Relaxed crystal structures

TiRe (Pm-3m), relaxed in PBE:
{"group": "Pm-3m", "cell": {"a": 3.117}, "sites": [["Ti", "1a", 0, 0, 0], ["Re", "1b", 0.5, 0.5, 0.5]]}

TiTaOs2 (P4/mmm), relaxed in PBE:
{"group": "P4/mmm", "cell": {"a": 3.116, "c": 6.376}, "sites": [["Ti", "1a", 0, 0, 0], ["Ta", "1b", 0, 0, 0.5], ["Os", "2h", 0.5, 0.5, 0.2399]]}

TiTaOs2 (P4/mmm), relaxed in PBE:
{"group": "P4/mmm", "cell": {"a": 3.103, "c": 12.879}, "sites": [["Os", "1a", 0, 0, 0], ["Ti", "2h", 0.5, 0.5, 0.1191], ["Os", "2g", 0, 0, 0.2393], ["Ta", "2h", 0.5, 0.5, 0.3685], ["Os", "1b", 0, 0, 0.5]]}

TiW3 (Fm-3m), relaxed in PBE:
{"group": "Fm-3m", "cell": {"a": 6.348}, "sites": [["Ti", "4a", 0, 0, 0], ["W", "4b", 0.5, 0.5, 0.5], ["W", "8c", 0.25, 0.25, 0.25]]}

TiTaOs2 (Cmmm), relaxed in PBE:
{"group": "Cmmm", "cell": {"a": 12.369, "b": 12.919, "c": 3.104}, "sites": [["Ta", "2a", 0, 0, 0], ["Ta", "2b", 0.5, 0, 0], ["Ta", "4g", 0.2376, 0, 0], ["Ti", "4i", 0, 0.2556, 0], ["Ti", "4e", 0.25, 0.25, 0], ["Os", "8q", 0.1225, 0.1382, 0.5], ["Os", "8q", 0.3727, 0.1239, 0.5]]}

TiTaOs2 (Cmmm), relaxed in PBE:
{"group": "Cmmm", "cell": {"a": 12.397, "b": 12.881, "c": 3.107}, "sites": [["Ta", "4g", 0.1129, 0, 0], ["Ta", "4g", 0.3684, 0, 0], ["Ti", "8p", 0.1261, 0.2539, 0], ["Os", "4j", 0, 0.1439, 0.5], ["Os", "4j", 0, 0.3782, 0.5], ["Os", "8q", 0.2469, 0.1287, 0.5]]}

TiTaOs2 (P4/mmm), relaxed in PBE:
{"group": "P4/mmm", "cell": {"a": 4.442, "c": 3.148}, "sites": [["Ti", "1a", 0, 0, 0], ["Ta", "1c", 0.5, 0.5, 0], ["Os", "2e", 0, 0.5, 0.5]]}

Ti4Ta3Os7 (P4/mmm), relaxed in PBE:
{"group": "P4/mmm", "cell": {"a": 3.118, "c": 22.161}, "sites": [["Ta", "1a", 0, 0, 0], ["Os", "2h", 0.5, 0.5, 0.075], ["Ti", "2g", 0, 0, 0.1437], ["Os", "2h", 0.5, 0.5, 0.2129], ["Ta", "2g", 0, 0, 0.2875], ["Os", "2h", 0.5, 0.5, 0.3614], ["Ti", "2g", 0, 0, 0.4311], ["Os", "1d", 0.5, 0.5, 0.5]]}

TiIr (P4/mmm), relaxed in PBE:
{"group": "P4/mmm", "cell": {"a": 2.94, "c": 3.493}, "sites": [["Ti", "1a", 0, 0, 0], ["Ir", "1d", 0.5, 0.5, 0.5]]}
